Relaxed point defects in ZnBe3Te4 (I-42m)

Each is one defect in a periodic cell, named by the atoms that it adds and removes. Nearby atoms may have rearranged, and its site needn't be the most stable one. Unless it was free, the lattice is the bulk crystal's, which may come from another functional.

One interstitial H atom (Be18HTe24Zn6, charge +1), loosely relaxed in r2SCAN:
49
Lattice="2.8881 -8.6642 -5.7616 2.8881 8.6642 -5.7616 8.6642 -2.8881 5.7616" pbc="T T T"
H 6.328 0.516 -10.413
Be 5.803 -2.897 -8.616
Be 8.752 -0.033 -8.51
Be 5.741 2.973 -8.514
Te 4.393 -4.392 -7.246
Te 7.149 -1.37 -7.221
Te 4.41 1.375 -7.224
Be 5.806 -5.748 -5.823
Zn 2.888 -2.875 -5.731
Zn 8.666 -2.899 -5.736
Be 5.781 0.006 -5.73
Be 11.554 -0.014 -5.694
Zn 2.886 2.895 -5.736
Zn 8.666 2.891 -5.699
Be 5.765 5.784 -5.698
Te 7.131 -4.416 -4.225
Te 12.887 -4.438 -4.205
Te 4.411 -1.369 -4.242
Te 10.17 -1.38 -4.228
Te 7.147 1.371 -4.232
Te 4.404 4.4 -4.234
Te 4.56 -6.993 -4.049
Be 8.678 -5.777 -2.85
Be 2.894 0.019 -2.89
Be 8.658 0 -2.853
Be 5.78 2.887 -2.861
Be 11.545 2.866 -2.877
Be 8.641 5.771 -2.877
Be 5.773 -2.871 -2.847
Be 11.539 -2.865 -2.843
Te 10 -9.994 -1.511
Te 10.038 -4.256 -1.469
Te 1.556 -1.548 -1.515
Te 7.292 -1.514 -1.472
Te 4.264 1.506 -1.487
Te 10.037 1.513 -1.476
Te 7.288 4.258 -1.474
Te 7.331 -7.273 -1.417
Te 4.277 -4.222 -1.419
Zn 11.23 5.457 -0.329
Be 8.66 -2.886 0.018
Zn 5.776 -0.003 0.02
Be 8.64 2.861 0.007
Te 10.052 -7.297 1.528
Te 7.299 -4.251 1.53
Te 4.252 -1.499 1.531
Te 10.035 -1.513 1.512
Te 7.283 1.511 1.518
Be 8.682 0.008 2.874

One interstitial H atom (Be18HTe24Zn6, charge -1), loosely relaxed in r2SCAN:
49
Lattice="2.8881 -8.6642 -5.7616 2.8881 8.6642 -5.7616 8.6642 -2.8881 5.7616" pbc="T T T"
Zn 5.811 -0.021 -11.428
Be 8.657 0.047 -8.598
Be 5.766 2.909 -8.601
Be 5.772 -2.876 -8.54
Te 4.419 -4.401 -7.257
Te 7.171 -1.335 -7.216
Te 4.403 1.382 -7.222
Be 5.753 -5.7 -5.756
Zn 2.955 -2.911 -5.779
Zn 8.696 -2.93 -5.77
Be 5.777 0.004 -5.726
Be 11.516 0.043 -5.684
Zn 2.879 2.921 -5.716
Zn 8.649 2.899 -5.714
Be 5.761 5.785 -5.731
Te 4.406 -7.102 -4.216
Te 7.154 -4.39 -4.232
Te 12.931 -4.421 -4.232
Te 4.386 -1.355 -4.229
Te 10.159 -1.366 -4.223
Te 7.139 1.382 -4.23
Te 4.394 4.438 -4.223
Be 8.652 -5.771 -2.868
Be 5.781 -2.874 -2.873
Be 11.572 -2.883 -2.879
Be 2.863 0.01 -2.864
Be 8.648 -0.002 -2.849
Be 5.769 2.914 -2.829
Be 11.558 2.883 -2.841
Te 7.293 -7.27 -1.455
Te 10.078 -4.285 -1.528
Te 4.264 -4.235 -1.459
Te 1.506 -1.504 -1.469
Te 7.283 -1.524 -1.477
Te 10.021 1.525 -1.466
Te 4.189 1.57 -1.526
Te 7.282 4.241 -1.492
Te 10.034 -10.023 -1.291
Be 8.719 -2.964 -0.06
Zn 5.685 0.075 -0.07
Be 8.611 2.897 0.005
Te 10.051 -7.26 1.53
Te 7.356 -4.286 1.486
Te 10.042 -1.584 1.451
Te 4.204 -1.434 1.484
Te 7.209 1.529 1.476
H 7.129 -1.414 1.595
Be 6.308 -2.278 2.409
Be 7.999 -0.593 2.36

One interstitial H atom (Be18HTe24Zn6, atomic moments summing to 0.6 μB), loosely relaxed in r2SCAN:
49
Lattice="2.8881 -8.6642 -5.7616 2.8881 8.6642 -5.7616 8.6642 -2.8881 5.7616" pbc="T T T"
Be 5.754 -2.91 -8.618
Be 8.733 0.011 -8.531
Be 5.79 2.957 -8.526
Te 4.395 -4.424 -7.216
Te 7.134 -1.362 -7.247
Te 4.412 1.364 -7.241
Zn 8.691 -2.855 -5.763
Be 5.833 -5.722 -5.729
Zn 2.896 -2.88 -5.727
Be 5.772 -0.005 -5.739
Be 11.595 -0.023 -5.706
Zn 2.881 2.874 -5.747
Zn 8.66 2.888 -5.718
Be 5.735 5.799 -5.711
H 3.496 -8.081 -4.919
Te 12.841 -4.492 -4.225
Te 7.21 -4.347 -4.232
Te 4.406 -1.367 -4.231
Te 10.187 -1.367 -4.236
Te 7.14 1.369 -4.241
Te 4.378 4.394 -4.24
Te 4.678 -6.874 -3.94
Be 11.548 -2.895 -2.868
Be 2.869 -0.004 -2.86
Be 8.66 -0.001 -2.861
Be 11.552 2.849 -2.893
Be 5.756 2.877 -2.863
Be 8.62 5.77 -2.886
Be 8.674 -5.771 -2.836
Be 5.786 -2.872 -2.845
Te 9.985 -10.043 -1.518
Te 10.043 -4.247 -1.458
Te 1.506 -1.568 -1.522
Te 7.297 -1.512 -1.464
Te 4.239 1.513 -1.465
Te 10.026 1.508 -1.48
Te 7.277 4.239 -1.483
Te 7.348 -7.286 -1.394
Te 4.27 -4.197 -1.402
Zn 11.301 5.529 -0.189
Be 8.653 -2.896 0.029
Zn 5.75 -0.018 0.022
Be 8.608 2.831 0.021
Te 10.078 -7.317 1.523
Te 7.283 -4.262 1.527
Te 4.221 -1.5 1.523
Te 10.033 -1.521 1.517
Te 7.25 1.482 1.533
Be 8.657 -0.022 2.9
